Relaxed point defects in Sr4Sb2O (I4/mmm)

Each is one defect in a periodic cell, named by the atoms that it adds and removes. Nearby atoms may have rearranged, and its site needn't be the most stable one. Unless it was free, the lattice is the bulk crystal's, which may come from another functional.

One interstitial H atom (HO8Sb16Sr32, charge +1), relaxed in HSE06:
57
Lattice="-9.9608 0 0 0 -9.9608 0 -4.9804 -4.9804 17.3009" pbc="T T T"
Sr -7.477 -9.961 0.029
Sr -2.495 -9.961 0.018
Sr -4.988 -7.469 0.02
Sr -0.007 -7.479 0.023
Sr -7.471 -4.982 0.032
Sr -2.508 -4.982 0.011
Sr -4.988 -2.492 0.022
Sr -0.007 -2.483 0.026
O -9.973 -4.982 0.155
Sb -7.473 -7.469 2.406
Sb -2.504 -7.474 2.389
Sb -7.473 -2.492 2.405
Sb -2.504 -2.487 2.386
Sr -10.005 -4.983 2.78
Sr -4.981 -9.961 2.911
Sr -9.962 -9.962 2.956
Sr -4.985 -4.982 2.984
H -8.653 -4.991 5.208
Sr -7.398 -7.558 5.775
Sr -2.538 -7.539 5.757
Sr -7.4 -2.395 5.778
Sr -2.533 -2.417 5.753
Sb -9.941 -9.96 6.274
Sb -4.969 -9.961 6.277
Sb -10.03 -4.981 6.252
Sb -4.974 -4.98 6.282
O -7.458 -7.466 8.45
O -2.46 -7.449 8.41
O -7.459 -2.491 8.449
O -2.46 -2.508 8.413
Sr -9.942 -12.408 8.642
Sr -12.439 -9.961 8.626
Sr -9.943 -7.511 8.644
Sr -4.966 -7.474 8.632
Sr -7.435 -4.979 8.649
Sr -4.966 -2.485 8.63
Sr -7.446 -9.959 8.651
Sr -2.528 -4.979 8.675
Sb -9.952 -9.961 11.036
Sb -4.958 -9.96 11.023
Sb -9.955 -4.981 10.999
Sb -4.961 -4.98 11.033
Sr -7.461 -12.451 11.675
Sr -12.436 -12.445 11.695
Sr -12.435 -7.478 11.691
Sr -7.461 -7.473 11.673
Sr -4.985 -9.962 14.372
Sr -9.963 -4.979 14.444
Sr -9.965 -9.962 14.469
Sr -4.984 -4.979 14.458
Sb -7.467 -12.449 14.944
Sb -7.466 -7.474 14.945
Sb -12.467 -12.446 14.951
Sb -12.468 -7.478 14.955
O -9.968 -9.96 17.197
O -4.985 -4.982 17.245
O -9.968 -4.981 17.27

One interstitial H atom (HO8Sb16Sr32, atomic moments summing to 0.4 μB), relaxed in HSE06:
57
Lattice="-9.9608 0 0 0 -9.9608 0 -4.9804 -4.9804 17.3009" pbc="T T T"
O -4.96 -9.959 0.047
Sr -7.442 -4.979 0.01
Sb -2.443 -7.486 2.311
Sb -2.444 -2.474 2.311
Sb -7.454 -7.461 2.394
Sb -7.454 -2.497 2.394
Sr -9.929 -9.962 2.905
Sr -4.959 -9.959 2.874
Sr -9.959 -4.979 2.948
Sr -4.897 -4.981 2.899
H -3.326 -4.975 4.84
Sr -2.497 -7.363 5.581
Sr -2.496 -2.594 5.577
Sr -7.478 -7.498 5.786
Sr -7.48 -2.459 5.762
Sb -9.992 -9.965 6.247
Sb -4.922 -9.968 6.243
Sb -9.976 -4.976 6.298
Sb -4.961 -4.978 6.293
O -7.455 -7.47 8.467
O -7.458 -2.49 8.535
Sr -12.437 -9.964 8.638
Sr -7.457 -9.961 8.619
Sr -9.958 -7.492 8.646
Sr -9.959 -12.433 8.654
Sr -4.963 -12.441 8.661
Sr -4.962 -7.485 8.651
Sr -12.424 -4.982 8.735
Sr -7.503 -4.981 8.685
O -12.441 -12.456 8.908
O -12.441 -7.473 8.888
Sb -9.9 -9.959 11.029
Sb -5.009 -9.957 11.028
Sb -9.912 -4.986 11.028
Sb -5.009 -4.987 11.029
Sr -12.433 -12.43 11.524
Sr -12.433 -7.495 11.524
Sr -7.455 -12.439 11.615
Sr -7.454 -7.487 11.648
Sr -9.95 -9.96 14.37
Sr -4.941 -9.961 14.408
Sr -9.954 -4.979 14.352
Sr -4.941 -4.979 14.38
Sb -12.413 -12.452 14.903
Sb -7.459 -12.451 14.908
Sb -12.414 -7.468 14.906
Sb -7.458 -7.465 14.912
O -4.951 -9.96 17.179
O -14.909 -4.978 17.239
Sr -14.91 -12.45 17.273
Sr -9.937 -12.448 17.291
O -9.932 -9.961 17.286
Sr -7.441 -9.958 17.259
Sr -14.91 -7.469 17.274
Sr -9.936 -7.472 17.292
Sr -12.427 -4.98 17.292
Sr -7.442 -4.98 17.266

One interstitial H atom (HO8Sb16Sr32, charge -1), relaxed in HSE06:
57
Lattice="-9.9608 0 0 0 -9.9608 0 -4.9804 -4.9804 17.3009" pbc="T T T"
Sr -7.468 -4.98 0.032
Sb -2.483 -7.559 2.262
Sb -2.48 -2.407 2.261
Sb -7.471 -7.473 2.373
Sb -7.469 -2.489 2.374
Sr -4.968 -9.959 2.94
Sr -9.965 -9.966 2.956
Sr -10.24 -4.982 3.091
Sr -4.697 -4.981 3.083
H -2.493 -4.982 4.319
Sr -2.492 -7.189 5.556
Sr -2.495 -2.772 5.557
Sr -7.467 -7.462 5.694
Sr -7.474 -2.496 5.7
Sb -9.96 -9.958 6.272
Sb -4.983 -9.96 6.266
Sb -9.876 -4.979 6.384
Sb -5.065 -4.98 6.381
Sr -2.492 -9.962 8.61
Sr -9.967 -12.442 8.701
Sr -4.978 -12.443 8.701
Sr -7.471 -9.961 8.691
Sr -9.966 -7.48 8.701
Sr -4.976 -7.481 8.701
O -7.473 -12.44 8.84
O -7.472 -7.483 8.849
Sr -12.451 -4.981 8.78
Sr -7.47 -4.982 8.761
O -12.453 -12.457 8.889
O -12.452 -7.468 8.892
Sb -9.964 -9.962 11.033
Sb -4.975 -9.963 11.036
Sb -9.961 -4.98 11.066
Sb -4.98 -4.979 11.066
Sr -12.451 -12.418 11.545
Sr -12.45 -7.505 11.546
Sr -7.469 -12.435 11.554
Sr -7.47 -7.489 11.553
Sr -9.994 -9.96 14.4
Sr -4.944 -9.96 14.401
Sr -9.978 -4.981 14.392
Sr -4.961 -4.981 14.397
Sb -12.447 -12.447 14.909
Sb -7.472 -12.449 14.877
Sb -12.446 -7.476 14.908
Sb -7.471 -7.47 14.875
O -9.952 -9.96 17.068
O -4.981 -9.96 17.052
O -9.968 -4.979 17.123
O -4.965 -4.98 17.091
Sr -9.967 -12.445 17.242
Sr -4.968 -12.447 17.238
Sr -7.467 -9.96 17.163
Sr -9.967 -7.475 17.243
Sr -4.968 -7.475 17.238
Sr -12.448 -4.98 17.249
Sr -7.466 -4.98 17.18

One interstitial H atom (HO8Sb16Sr32, charge -3), relaxed in HSE06:
57
Lattice="-9.9608 0 0 0 -9.9608 0 -4.9804 -4.9804 17.3009" pbc="T T T"
Sr -7.47 -4.982 0.03
Sb -2.51 -7.57 2.227
Sb -2.452 -2.401 2.225
Sb -7.457 -7.472 2.335
Sb -7.474 -2.499 2.334
Sr -4.918 -10.036 3.023
Sr -10.016 -9.89 3.034
Sr -10.209 -5.04 3.13
Sr -4.728 -4.926 3.126
H -2.494 -4.984 4.32
Sr -2.435 -7.219 5.513
Sr -2.549 -2.742 5.514
Sr -7.545 -7.409 5.617
Sr -7.398 -2.547 5.612
Sb -9.969 -9.965 6.31
Sb -4.981 -9.948 6.308
Sb -5.079 -5.005 6.415
Sb -9.871 -4.945 6.419
Sr -2.49 -9.963 8.614
Sr -9.96 -12.441 8.687
Sr -4.977 -12.447 8.705
Sr -7.47 -9.961 8.673
Sr -9.964 -7.478 8.705
Sr -4.979 -7.479 8.684
Sr -12.449 -4.981 8.759
Sr -7.47 -4.981 8.762
O -12.457 -12.453 8.946
O -7.463 -12.436 8.945
O -12.448 -7.471 8.944
O -7.48 -7.486 8.94
Sb -9.965 -9.961 11.054
Sb -4.971 -9.96 11.05
Sb -9.966 -4.982 11.077
Sb -4.974 -4.981 11.079
Sr -12.443 -12.426 11.531
Sr -7.472 -12.425 11.535
Sr -12.455 -7.495 11.533
Sr -7.466 -7.494 11.535
Sr -9.983 -9.966 14.413
Sr -4.953 -9.954 14.415
Sr -9.984 -4.978 14.411
Sr -4.954 -4.983 14.41
Sb -12.448 -12.443 14.894
Sb -7.472 -12.444 14.863
Sb -12.449 -7.477 14.891
Sb -7.472 -7.478 14.867
O -9.957 -9.957 17.009
O -4.979 -9.966 16.999
O -9.972 -4.989 17.012
O -4.961 -4.971 16.994
Sr -4.973 -12.448 17.236
Sr -7.468 -9.96 17.185
Sr -9.965 -7.474 17.24
Sr -7.468 -4.98 17.18
Sr -9.967 -12.45 17.261
Sr -4.968 -7.469 17.255
Sr -12.449 -4.98 17.271

One interstitial H atom (HO8Sb16Sr32, charge -2, atomic moments summing to 0.2 μB), relaxed in HSE06:
57
Lattice="-9.9608 0 0 0 -9.9608 0 -4.9804 -4.9804 17.3009" pbc="T T T"
Sr -7.469 -4.981 0.025
Sb -2.504 -7.564 2.239
Sb -2.467 -2.404 2.241
Sb -7.459 -7.478 2.347
Sb -7.47 -2.489 2.35
Sr -4.942 -10.002 3.001
Sr -9.993 -9.917 3.004
Sr -10.227 -5.019 3.115
Sr -4.711 -4.951 3.112
H -2.491 -4.984 4.322
Sr -2.455 -7.203 5.529
Sr -2.522 -2.759 5.53
Sr -7.516 -7.433 5.641
Sr -7.432 -2.523 5.642
Sb -9.96 -9.964 6.297
Sb -4.989 -9.953 6.294
Sb -9.873 -4.957 6.407
Sb -5.072 -4.997 6.402
Sr -2.49 -9.962 8.618
Sr -9.962 -12.442 8.703
Sr -4.976 -12.445 8.714
Sr -7.47 -9.96 8.689
Sr -9.965 -7.478 8.715
Sr -4.976 -7.479 8.696
Sr -12.45 -4.981 8.771
Sr -7.469 -4.981 8.767
O -12.455 -12.455 8.927
O -7.465 -12.439 8.918
O -12.448 -7.469 8.927
O -7.477 -7.483 8.917
Sb -9.965 -9.959 11.044
Sb -4.97 -9.96 11.042
Sb -9.964 -4.98 11.069
Sb -4.974 -4.982 11.069
Sr -12.447 -12.42 11.539
Sr -7.47 -12.429 11.544
Sr -12.453 -7.501 11.539
Sr -7.467 -7.493 11.545
Sr -9.99 -9.963 14.406
Sr -4.949 -9.957 14.406
Sr -9.982 -4.98 14.401
Sr -4.958 -4.983 14.401
Sb -12.451 -12.443 14.901
Sb -7.469 -12.448 14.873
Sb -12.449 -7.48 14.9
Sb -7.469 -7.476 14.874
O -9.956 -9.957 17.019
O -4.981 -9.964 17.018
O -9.97 -4.986 17.03
O -4.965 -4.974 17.027
Sr -9.967 -12.448 17.243
Sr -4.973 -12.447 17.227
Sr -7.468 -9.96 17.172
Sr -9.966 -7.475 17.229
Sr -4.97 -7.472 17.245
Sr -7.468 -4.981 17.175
Sr -12.449 -4.981 17.255
